Relaxed structures from a DFT study of the aqueous equilibrium [TaF4(OH)(H2O)] ⇌ [TaF4(OH)2]⁻ + H⁺

They can include metastable forms and fragments. Learned potentials proposed many of the starting structures.

A dissolved species (4 F, 3 H, 2 O and 1 Ta atoms, singlet), relaxed in B3LYP-D4 in a continuum of water:
10
pbc="F F F"
Ta -0.109 0.303 0.269
F -0.41 -1.26 1.347
F -1.95 0.217 -0.296
F 0.266 1.378 -1.28
F 1.787 0.08 0.543
O 0.167 -1.293 -1.262
O -0.335 1.619 1.535
H -0.429 2.306 2.206
H 0.689 -1.136 -2.068
H 0.324 -2.215 -0.995

A dissolved species (4 F, 5 H, 3 O and 1 Ta atoms, singlet), relaxed in B3LYP-D4 in a continuum of water:
13
pbc="F F F"
Ta 0.06 -0.479 0.771
F 1.645 0.08 1.757
F -0.795 1.005 1.693
F 0.525 -2.071 1.775
F -1.668 -1.338 1.026
O -1.309 0.43 -0.838
O 0.698 -1.373 -0.792
O 1.024 1.315 -0.292
H 1.994 1.337 -0.224
H -1.678 -0.217 -1.464
H 0.766 -1.035 -1.698
H 0.805 1.424 -1.232
H -2.068 0.923 -0.482

A dissolved species (4 F, 3 H, 2 O and 1 Ta atoms, singlet), relaxed in B3LYP-D4 in a continuum of water:
10
pbc="F F F"
Ta -0.251 0.609 -0.367
F -0.996 2.292 -0.849
F 0.552 0.113 -2.056
F 1.423 1.484 0.027
F -1.842 -0.265 -1.019
O -0.773 0.509 1.429
O 0.65 -1.319 0.084
H 0.743 -1.679 0.982
H 1.265 -1.787 -0.508
H -0.772 0.042 2.276

A dissolved species with 12 outer waters (4 F, 27 H, 14 O and 1 Ta atoms, singlet), relaxed in B3LYP-D4 in a continuum of water:
46
pbc="F F F"
Ta 0.048 0.711 -2.319
F -1.871 0.877 -2.298
F -0.016 0.26 -4.184
F 0.073 0.946 -0.343
F 1.87 0.047 -2.24
O 0.456 2.504 -2.495
O -0.405 -1.313 -1.759
H 0.685 3.323 -1.883
H 0.215 -1.784 -1.109
H -1.347 -1.542 -1.431
O -2.609 -0.618 1.639
H -3.325 -0.733 2.282
H -2.54 0.353 1.482
O 1.071 -2.507 0.035
H 1.964 -2.083 0.027
H 0.641 -2.209 0.879
O -2.119 2.032 0.908
H -1.346 1.678 0.422
H -2.793 2.172 0.223
O 3.402 -1.048 -0.087
H 3.167 -0.699 -0.965
H 3.109 -0.331 0.52
O 0.252 -4.997 -0.709
H 0.647 -4.144 -0.404
H 0.639 -5.677 -0.137
O -0.15 -1.671 2.313
H -1.027 -1.268 2.105
H 0.371 -0.952 2.703
O 2.256 1.074 1.333
H 2.049 1.015 2.278
H 1.395 1.025 0.87
O -2.723 -1.936 -0.816
H -2.75 -1.493 0.064
H -2.662 -2.906 -0.624
O -2.446 -4.63 -0.404
H -1.474 -4.81 -0.473
H -2.688 -4.903 0.493
O -0.961 4.607 0.921
H -1.395 3.73 1.017
H -0.612 4.812 1.802
O 3.245 3.447 0.308
H 2.941 2.621 0.755
H 3.574 4.016 1.02
O 1.029 4.409 -0.965
H 0.322 4.487 -0.276
H 1.839 4.108 -0.478

A dissolved species with 12 outer waters (4 F, 27 H, 14 O and 1 Ta atoms, singlet), relaxed in B3LYP-D4 in a continuum of water:
46
pbc="F F F"
Ta 0.598 1.226 -0.254
F -0.143 2.051 1.349
F -1.138 1.313 -1.087
F 2.117 0.646 0.783
F 1.25 0.154 -1.745
O 1.285 2.806 -0.907
O -0.22 -0.602 0.511
H 1.449 3.779 -1.197
H 0.338 -1.311 0.958
H -1.118 -0.984 0.268
O -4.081 0.651 0.583
H -4.973 0.374 0.842
H -3.632 -0.173 0.281
O -2.44 1.149 2.743
H -3.065 1.048 1.985
H -1.616 1.475 2.337
O 4.198 2.375 -1.703
H 4.258 1.729 -2.424
H 3.262 2.352 -1.431
O 1.19 -2.486 1.655
H 2.139 -2.293 1.704
H 0.865 -2.546 2.598
O 0.404 -2.409 -2.599
H 0.761 -1.558 -2.282
H 0.438 -3.011 -1.815
O 4.302 5.033 -2.411
H 4.428 5.139 -3.366
H 4.367 4.06 -2.246
O -2.288 -1.496 3.402
H -2.292 -0.529 3.178
H -2.547 -1.938 2.579
O -2.574 -1.534 -0.174
H -2.81 -2.383 0.229
H -2.527 -1.699 -1.158
O 1.71 5.188 -1.657
H 1.63 5.819 -0.924
H 2.662 5.229 -1.946
O 0.142 -2.478 4.11
H -0.013 -3.346 4.512
H -0.76 -2.124 3.892
O -2.24 -1.839 -2.805
H -1.276 -2.083 -2.805
H -2.695 -2.586 -3.224
O 0.434 -4.132 -0.439
H -0.465 -4.446 -0.259
H 0.686 -3.614 0.36

A dissolved species with 12 outer waters (4 F, 29 H, 15 O and 1 Ta atoms, singlet), relaxed in B3LYP-D4 in a continuum of water:
49
pbc="F F F"
Ta 0.937 -2.108 0.168
F 0.989 -4.03 0.494
F 2.786 -2.431 0.687
F 1.767 -1.422 -1.478
F -0.347 -2.839 -1.137
O -0.128 -2.037 1.766
O -0.385 -0.425 -0.31
O 1.836 -0.201 1.04
H -0.736 -1.296 2.009
H -0.182 0.319 -0.948
H -0.96 -0.078 0.43
H 2.335 -0.357 1.912
H 1.17 0.479 1.233
O 3.901 1.27 -5.145
H 3.423 1.978 -5.603
H 3.407 1.142 -4.301
O 3.076 -0.657 3.29
H 2.517 -1.381 3.675
H 3.002 0.085 3.911
O 2.54 0.895 -2.761
H 2.337 -0.035 -2.537
H 3.053 1.197 -1.97
O 1.422 -2.697 4.007
H 0.907 -2.586 4.82
H 0.787 -2.532 3.274
O -1.813 2.494 3.051
H -1.347 2.479 3.902
H -1.34 3.16 2.527
O 0.006 1.548 -2.034
H 0.932 1.43 -2.372
H -0.018 2.425 -1.621
O -4.108 -0.44 0.402
H -4.973 -0.692 0.759
H -4.257 0.387 -0.128
O -4.272 1.74 -1.208
H -3.609 1.432 -1.881
H -3.879 2.529 -0.806
O -2.899 -1.827 -1.745
H -2.02 -2.148 -1.466
H -3.314 -1.463 -0.933
O -1.844 0.045 1.822
H -2.75 -0.104 1.455
H -1.84 0.926 2.269
O 3.769 1.392 -0.364
H 3.681 2.283 0.005
H 3.132 0.845 0.143
O -2.505 0.637 -2.978
H -1.608 0.944 -2.732
H -2.579 -0.272 -2.599

A dissolved species with 12 outer waters (4 F, 29 H, 15 O and 1 Ta atoms, singlet), relaxed in B3LYP-D4 in a continuum of water:
49
pbc="F F F"
Ta -0.266 -1.844 -0.576
F -0.849 -3.554 0.166
F 1.411 -2.703 -0.103
F 0.632 -1.588 -2.292
F -1.727 -2.356 -1.751
O -1.026 -1.167 1.085
O -1.14 0.087 -1.234
O 1.271 -0.232 -0.074
H -1.044 -0.196 1.272
H -0.785 0.54 -2.07
H -1.245 0.776 -0.528
H 1.709 -0.363 0.826
H 0.961 0.688 -0.088
O 3.42 -0.227 -1.975
H 4.227 -0.094 -1.421
H 2.689 -0.331 -1.334
O -4.046 -0.227 -1.39
H -3.084 -0.157 -1.541
H -4.094 -0.609 -0.481
O -3.942 1.742 1.725
H -4.288 2.295 2.441
H -4.389 2.043 0.89
O 2.365 1.728 -3.511
H 2.825 1.06 -2.935
H 2.623 2.592 -3.154
O -4.991 2.244 -0.722
H -4.507 2.929 -1.207
H -4.642 1.381 -1.069
O 5.654 -0.032 -0.365
H 5.765 0.833 0.057
H 5.384 -0.643 0.367
O 2.385 -0.638 2.275
H 2.501 0.176 2.79
H 1.7 -1.174 2.76
O 0.376 -2.124 3.289
H -0.031 -1.811 4.111
H -0.241 -1.848 2.573
O 4.769 -1.799 1.528
H 5.34 -1.901 2.304
H 3.925 -1.422 1.874
O -1.353 1.516 1.028
H -2.27 1.719 1.35
H -0.78 2.243 1.311
O -0.307 1.267 -3.396
H 0.667 1.469 -3.42
H -0.751 2.12 -3.518
O -3.902 -1.05 1.282
H -2.941 -1.237 1.26
H -3.957 -0.12 1.59

A dissolved species (4 F, 2 H, 2 O and 1 Ta atoms, charge -1, singlet), relaxed in B3LYP-D4 in a continuum of water:
9
pbc="F F F"
Ta 0.204 -0.336 -0.266
F 2.01 -0.071 0.424
F 0.531 -2.256 -0.001
F 1.032 -0.348 -2.048
F -1.44 -0.869 -1.173
O -0.623 -0.3 1.485
O -0.129 1.558 -0.491
H -1.037 0.439 1.953
H -0.55 2.183 0.117

A dissolved species (4 F, 1 O and 1 Ta atoms, charge -1, singlet), relaxed in B3LYP-D4 in a continuum of water:
6
pbc="F F F"
Ta 0.008 -0.021 -0.023
F -1.046 1.341 -0.932
F -1.688 -0.75 0.6
F 1.438 1.301 0.032
F 0.781 -0.746 1.61
O 0.507 -1.127 -1.288

A dissolved species (4 F, 2 H, 2 O and 1 Ta atoms, charge -1, singlet), relaxed in B3LYP-D4 in a continuum of water:
9
pbc="F F F"
Ta 0.119 -0.401 -0.196
F 1.395 -0.934 -1.59
F 1.542 -0.798 1.08
F -1.228 -0.339 -1.608
F -0.442 -2.275 0.052
O -1.092 0.183 1.162
O 0.729 1.423 -0.518
H -1.41 0.939 1.672
H 0.386 2.201 -0.055

A dissolved species (4 F, 2 H, 2 O and 1 Ta atoms, charge -1, singlet), relaxed in B3LYP-D4 in a continuum of water:
9
pbc="F F F"
Ta 0.499 0.138 0.697
F -1.162 1.044 1.193
F 0.898 1.643 -0.493
F 1.701 -0.963 -0.383
F -0.275 -1.514 1.407
O 1.546 0.571 2.051
O -0.936 -0.466 -1.157
H -0.529 -0.518 -2.038
H -1.741 0.065 -1.277

A dissolved species (4 F, 2 H, 2 O and 1 Ta atoms, charge -1, singlet), relaxed in B3LYP-D4 in a continuum of water:
9
pbc="F F F"
Ta -0.172 -0.214 -0.001
F 0.987 -1.404 -1.031
F -0.903 -1.848 0.829
F -1.548 0.758 0.989
F -1.545 -0.521 -1.378
O 0.371 1.359 -1.012
O 1.122 0.055 1.347
H -0.028 1.657 -1.842
H 1.715 0.159 2.099

A dissolved species (4 F, 2 H, 2 O and 1 Ta atoms, charge -1, singlet), relaxed in B3LYP-D4 in a continuum of water:
9
pbc="F F F"
Ta 0.213 0.033 -0.097
F 1.336 -1.083 -1.268
F 1.183 -0.765 1.4
F 1.706 1.318 -0.234
F -0.489 0.854 -1.726
O -0.781 1.191 1.041
O -1.137 -1.353 -0.101
H -0.87 2.005 1.552
H -1.16 -2.201 -0.567

A dissolved species with 12 outer waters (4 F, 26 H, 14 O and 1 Ta atoms, charge -1, singlet), relaxed in B3LYP-D4 in a continuum of water:
45
pbc="F F F"
Ta 1.827 0.419 -0.866
F 2.92 1.032 0.637
F 2.548 -1.389 -0.561
F 3.415 0.813 -1.996
F 1.031 -0.35 -2.513
O 0.327 -0.125 0.237
O 1.071 2.114 -1.213
H -0.464 0.433 0.496
H 0.159 2.515 -1.192
O -1.746 1.295 1.115
H -1.496 1.33 2.071
H -2.579 0.76 1.055
O -3.968 -0.226 0.778
H -4.757 0.294 0.562
H -3.698 -0.66 -0.076
O 3.466 -0.282 3.039
H 3.671 0.363 3.734
H 3.404 0.246 2.219
O -3.022 -1.404 -1.468
H -2.575 -0.678 -1.966
H -2.278 -1.91 -1.064
O 0.085 -3.637 2.187
H 0.378 -2.769 2.539
H -0.236 -3.411 1.287
O -0.782 1.152 3.682
H -1.425 0.858 4.345
H -0.214 0.361 3.504
O -1.47 2.819 -1.067
H -1.832 3.717 -1.058
H -1.659 2.418 -0.181
O -1.678 0.615 -2.833
H -1.672 1.423 -2.277
H -0.757 0.299 -2.813
O 0.779 -0.968 2.865
H 1.731 -0.778 3.041
H 0.664 -0.723 1.919
O 4.028 3.421 -2.762
H 3.247 3.931 -2.501
H 3.812 2.505 -2.501
O 0.553 -3.102 -2.694
H -0.063 -3.284 -3.42
H 0.764 -2.151 -2.777
O -0.798 -2.621 -0.302
H -0.328 -2.916 -1.117
H -0.385 -1.751 -0.096

A dissolved species with 12 outer waters (4 F, 26 H, 14 O and 1 Ta atoms, charge -1, singlet), relaxed in B3LYP-D4 in a continuum of water:
45
pbc="F F F"
Ta 2.255 0.732 0.379
F 3.293 1.928 1.498
F 3.584 -0.675 0.739
F 3.381 1.391 -1.124
F 1.542 -0.554 -0.964
O 1.2 0.019 1.821
O 0.901 2.01 -0.061
H 0.303 0.288 2.152
H -0.092 1.977 0.09
O -1.851 -2.132 2.418
H -2.307 -2.657 3.093
H -0.911 -2.451 2.407
O 0.286 2.983 -2.599
H 0.647 2.726 -1.721
H -0.566 3.42 -2.369
O 2.948 -4.043 3.199
H 2.577 -4.723 3.781
H 2.161 -3.592 2.808
O -0.179 0.274 -3.039
H -0.047 1.251 -2.994
H 0.474 -0.076 -2.404
O -1.323 0.518 2.661
H -1.629 -0.425 2.673
H -1.46 0.86 3.558
O -2.254 -2.539 -0.341
H -2.233 -2.376 0.627
H -2.354 -1.65 -0.755
O 2.895 2.492 -3.658
H 3.136 2.085 -2.804
H 1.977 2.786 -3.509
O 0.428 -3.109 -0.619
H 0.834 -2.254 -0.855
H -0.544 -2.923 -0.592
O -2.397 -0.043 -1.538
H -3.19 0.144 -2.064
H -1.626 0.056 -2.162
O -1.711 1.862 0.297
H -2.013 1.157 -0.33
H -1.729 1.448 1.19
O 0.798 -2.718 2.079
H 1.049 -1.766 2.045
H 0.719 -2.966 1.123
O -2.045 4.025 -1.462
H -2.041 3.35 -0.749
H -2.886 3.892 -1.925

A dissolved species with 12 outer waters (4 F, 26 H, 14 O and 1 Ta atoms, charge -1, singlet), relaxed in B3LYP-D4 in a continuum of water:
45
pbc="F F F"
Ta 1.682 -0.384 -0.714
F 0.127 -0.1 0.448
F 1.302 1.341 -1.577
F 2.816 -0.87 -2.216
F 1.662 -2.269 -0.169
O 2.922 0.204 0.426
O 0.041 -1.044 -2.152
H 0.04 -1.958 -2.558
H -0.903 -0.792 -1.971
O -2.638 2.19 -0.707
H -1.916 2.707 -1.128
H -2.317 2.076 0.221
O -1.033 -5.153 -1.397
H -1.989 -5.257 -1.516
H -0.932 -4.606 -0.572
O -0.637 -3.587 0.784
H 0.159 -3.088 0.521
H -1.371 -2.925 0.782
O 2.54 -0.717 3.121
H 2.23 0.115 3.539
H 2.705 -0.457 2.192
O 1.713 1.832 4.06
H 2.272 2.152 4.783
H 2.099 2.23 3.244
O -1.391 1.84 1.759
H -0.796 2.619 1.631
H -0.867 1.091 1.419
O -0.332 3.521 -1.566
H -0.193 4.124 -2.312
H 0.288 2.775 -1.704
O -2.726 -1.793 0.755
H -3.588 -2.235 0.775
H -2.712 -1.292 -0.097
O -2.493 -0.34 -1.571
H -2.57 0.621 -1.304
H -3.154 -0.48 -2.265
O 0.091 -3.478 -3.223
H -0.356 -4.116 -2.607
H -0.411 -3.527 -4.051
O 2.698 2.662 1.613
H 2.84 1.797 1.154
H 3.542 3.135 1.558
O 0.282 3.956 1.151
H 1.169 3.544 1.256
H 0.107 3.936 0.186

A dissolved species with 12 outer waters (4 F, 26 H, 14 O and 1 Ta atoms, charge -1, singlet), relaxed in B3LYP-D4 in a continuum of water:
45
pbc="F F F"
Ta -0.358 1.759 0.992
F -1.824 0.905 1.95
F -1.492 3.324 0.749
F 0.765 2.391 -0.467
F 0.542 0.013 0.849
O 0.597 2.315 2.4
O -1.558 0.939 -0.794
H -1.066 0.366 -1.454
H -2.362 0.385 -0.561
O 3.319 2.067 2.377
H 2.337 2.178 2.421
H 3.58 1.789 3.267
O -2.161 -2.554 1.184
H -1.804 -2.251 2.057
H -2.605 -3.396 1.366
O -3.087 -1.414 -3.034
H -2.117 -1.243 -2.969
H -3.163 -2.337 -3.319
O 3.5 1.299 -2.013
H 3.638 0.894 -1.119
H 4.388 1.382 -2.391
O 1.807 0.014 -3.724
H 2.302 -0.724 -4.109
H 2.439 0.445 -3.092
O 0.653 0.217 4.285
H 1.553 -0.142 4.241
H 0.66 0.979 3.662
O -1.165 -1.784 3.623
H -0.816 -2.557 4.091
H -0.509 -1.065 3.797
O -3.575 -0.735 -0.378
H -3.513 -1.094 -1.294
H -3.134 -1.405 0.194
O -0.462 -0.808 -2.47
H -0.194 -1.477 -1.791
H 0.368 -0.537 -2.94
O 0.17 -2.429 -0.343
H 0.489 -1.631 0.122
H -0.681 -2.614 0.114
O 3.837 0.179 0.46
H 3.67 0.844 1.176
H 4.759 -0.093 0.582
O -2.57 2.929 -2.518
H -2.222 2.239 -1.912
H -2.936 2.433 -3.264
